Relaxed structures from a DFT study of these cases:
- pseudomorphic V on W(100)
- V (Im-3m)

They can include metastable forms and reference structures, such as a clean host or a free molecule. Learned potentials proposed many of the starting structures, and made any amorphous part.

Whole layers (VW10, net moment 0.9 μB), relaxed in r2SCAN+rVV10 with the first 2 atoms held:
11
Lattice="3.1616 0 0 0 3.1616 0 0 0 36.2" pbc="T T F"
W 0 0 2
W 1.581 1.581 3.581
W 0 0 5.154
W 1.581 1.581 6.735
W 0 0 8.311
W 1.581 1.581 9.896
W 0 0 11.473
W 1.581 1.581 13.05
W 0 0 14.63
W 1.581 1.581 16.22
V 0 0 17.623

Whole layers (VW10, net moment 1.3 μB), relaxed in PBEsol with the first 2 atoms held:
11
Lattice="3.1545 0 0 0 3.1545 0 0 0 36.1185" pbc="T T F"
W 0 0 1.996
W 1.577 1.577 3.573
W 0 0 5.14
W 1.577 1.577 6.717
W 0 0 8.292
W 1.577 1.577 9.87
W 0 0 11.447
W 1.577 1.577 13.017
W 0 0 14.598
W 1.577 1.577 16.188
V 0 0 17.535

Whole layers (VW10, net moment 1.4 μB), relaxed in rev-vdW-DF2 with the first 2 atoms held:
11
Lattice="3.172 0 0 0 3.172 0 0 0 36.3191" pbc="T T F"
W 0 0 2.007
W 1.586 1.586 3.593
W 0 0 5.17
W 1.586 1.586 6.755
W 0 0 8.339
W 1.586 1.586 9.926
W 0 0 11.511
W 1.586 1.586 13.09
W 0 0 14.679
W 1.586 1.586 16.278
V 0 0 17.639

Whole layers (VW10, net moment 1.5 μB), relaxed in RPBE with the first 2 atoms held:
11
Lattice="3.1975 0 0 0 3.1975 0 0 0 36.6112" pbc="T T F"
W 0 0 2.023
W 1.599 1.599 3.621
W 0 0 5.214
W 1.599 1.599 6.811
W 0 0 8.407
W 1.599 1.599 10.008
W 0 0 11.605
W 1.599 1.599 13.197
W 0 0 14.798
W 1.599 1.599 16.408
V 0 0 17.802

Whole layers (V2W10, net moment 0.5 μB), relaxed in r2SCAN+rVV10 with the first 2 atoms held:
12
Lattice="3.1616 0 0 0 3.1616 0 0 0 36.2" pbc="T T F"
W 0 0 2
W 1.581 1.581 3.581
W 0 0 5.155
W 1.581 1.581 6.736
W 0 0 8.311
W 1.581 1.581 9.898
W 0 0 11.473
W 1.581 1.581 13.053
W 0 0 14.626
W 1.581 1.581 16.196
V 0 0 17.697
V 1.581 1.581 19.059

Whole layers (V2W10, net moment 0.8 μB), relaxed in PBEsol with the first 2 atoms held:
12
Lattice="3.1545 0 0 0 3.1545 0 0 0 36.1185" pbc="T T F"
W 0 0 1.996
W 1.577 1.577 3.573
W 0 0 5.137
W 1.577 1.577 6.717
W 0 0 8.286
W 1.577 1.577 9.872
W 0 0 11.44
W 1.578 1.578 13.022
W 0 0 14.584
W 1.577 1.577 16.157
V 0 0 17.669
V 1.578 1.578 18.923

Whole layers (V2W10, net moment 0.8 μB), relaxed in rev-vdW-DF2 with the first 2 atoms held:
12
Lattice="3.172 0 0 0 3.172 0 0 0 36.3191" pbc="T T F"
W 0 0 2.007
W 1.586 1.586 3.593
W 0 0 5.168
W 1.586 1.586 6.756
W 0 0 8.333
W 1.586 1.586 9.927
W 0 0 11.504
W 1.586 1.586 13.095
W 0 0 14.666
W 1.586 1.586 16.247
V 0 0 17.767
V 1.586 1.586 19.035

Whole layers (V2W10, net moment 1 μB), relaxed in RPBE with the first 2 atoms held:
12
Lattice="3.1975 0 0 0 3.1975 0 0 0 36.6112" pbc="T T F"
W 0 0 2.023
W 1.599 1.599 3.621
W 0 0 5.212
W 1.599 1.599 6.811
W 0 0 8.402
W 1.599 1.599 10.008
W 0 0 11.599
W 1.599 1.599 13.199
W 0 0 14.788
W 1.599 1.599 16.378
V 0 0 17.911
V 1.599 1.599 19.23

Whole layers (V3W10, net moment 1.1 μB), relaxed in r2SCAN+rVV10 with the first 2 atoms held:
13
Lattice="3.1616 0 0 0 3.1616 0 0 0 36.2" pbc="T T F"
W 0 0 2
W 1.581 1.581 3.581
W 0 0 5.154
W 1.581 1.581 6.736
W 0 0 8.311
W 1.581 1.581 9.894
W 0 0 11.475
W 1.581 1.581 13.05
W 0 0 14.634
W 1.581 1.581 16.2
V 0 0 17.689
V 1.581 1.581 19.153
V 0 0 20.377

Whole layers (V3W10), relaxed in PBEsol with the first 2 atoms held:
13
Lattice="3.1545 0 0 0 3.1545 0 0 0 36.1185" pbc="T T F"
W 0 0 1.995
W 1.577 1.577 3.573
W 0 0 5.139
W 1.578 1.578 6.718
W 0.001 0.001 8.29
W 1.578 1.578 9.868
W 0.001 0.001 11.447
W 1.579 1.579 13.018
W 0.002 0.002 14.6
W 1.579 1.579 16.159
V 0.002 0.002 17.641
V 1.579 1.579 19.114
V 0.002 0.002 20.274

Whole layers (V3W10), relaxed in rev-vdW-DF2 with the first 2 atoms held:
13
Lattice="3.172 0 0 0 3.172 0 0 0 36.3191" pbc="T T F"
W 0 0 2.007
W 1.586 1.586 3.593
W 0 0 5.17
W 1.586 1.586 6.757
W 0 0 8.338
W 1.586 1.586 9.924
W 0 0 11.512
W 1.586 1.586 13.092
W 0 0 14.682
W 1.586 1.586 16.252
V 0 0 17.741
V 1.586 1.586 19.221
V 0 0 20.389

Whole layers (V3W10, net moment 0.1 μB), relaxed in RPBE with the first 2 atoms held:
13
Lattice="3.1975 0 0 0 3.1975 0 0 0 36.6112" pbc="T T F"
W 0 0 2.023
W 1.599 1.599 3.621
W 0 0 5.213
W 1.599 1.599 6.811
W 0 0 8.405
W 1.599 1.599 10.004
W 0 0 11.604
W 1.599 1.599 13.197
W 0 0 14.8
W 1.599 1.599 16.38
V 0 0 17.893
V 1.599 1.599 19.396
V 0 0 20.59

Whole layers (VW10, net moment 0.2 μB), relaxed in r2SCAN+rVV10 with the first 2 atoms held:
11
Lattice="3.1616 0 0 0 3.1616 0 0 0 36.2" pbc="T T F"
W 0 0 2
W 1.581 1.581 3.581
W 0 0 5.156
W 1.581 1.581 6.735
W 0 0 8.316
W 1.581 1.581 9.896
W 0 0 11.472
W 1.581 1.581 13.05
W 0 0 14.612
V 1.581 1.581 16.15
W 0 0 17.455

Whole layers (VW10), relaxed in PBEsol with the first 2 atoms held:
11
Lattice="3.1545 0 0 0 3.1545 0 0 0 36.1185" pbc="T T F"
W 0 0 1.996
W 1.577 1.577 3.573
W 0 0 5.14
W 1.577 1.577 6.716
W 0 0 8.293
W 1.577 1.577 9.869
W 0 0 11.443
W 1.577 1.577 13.011
W 0 0 14.579
V 1.577 1.577 16.108
W 0 0 17.381

Whole layers (VW10), relaxed in rev-vdW-DF2 with the first 2 atoms held:
11
Lattice="3.172 0 0 0 3.172 0 0 0 36.3191" pbc="T T F"
W 0 0 2.007
W 1.586 1.586 3.593
W 0 0 5.17
W 1.586 1.586 6.755
W 0 0 8.34
W 1.586 1.586 9.924
W 0 0 11.506
W 1.586 1.586 13.085
W 0 0 14.659
V 1.586 1.586 16.198
W 0 0 17.48

Whole layers (VW10), relaxed in RPBE with the first 2 atoms held:
11
Lattice="3.1975 0 0 0 3.1975 0 0 0 36.6112" pbc="T T F"
W 0 0 2.023
W 1.599 1.599 3.621
W 0 0 5.215
W 1.599 1.599 6.81
W 0 0 8.409
W 1.599 1.599 10.006
W 0 0 11.601
W 1.599 1.599 13.193
W 0 0 14.777
V 1.599 1.599 16.335
W 0 0 17.63
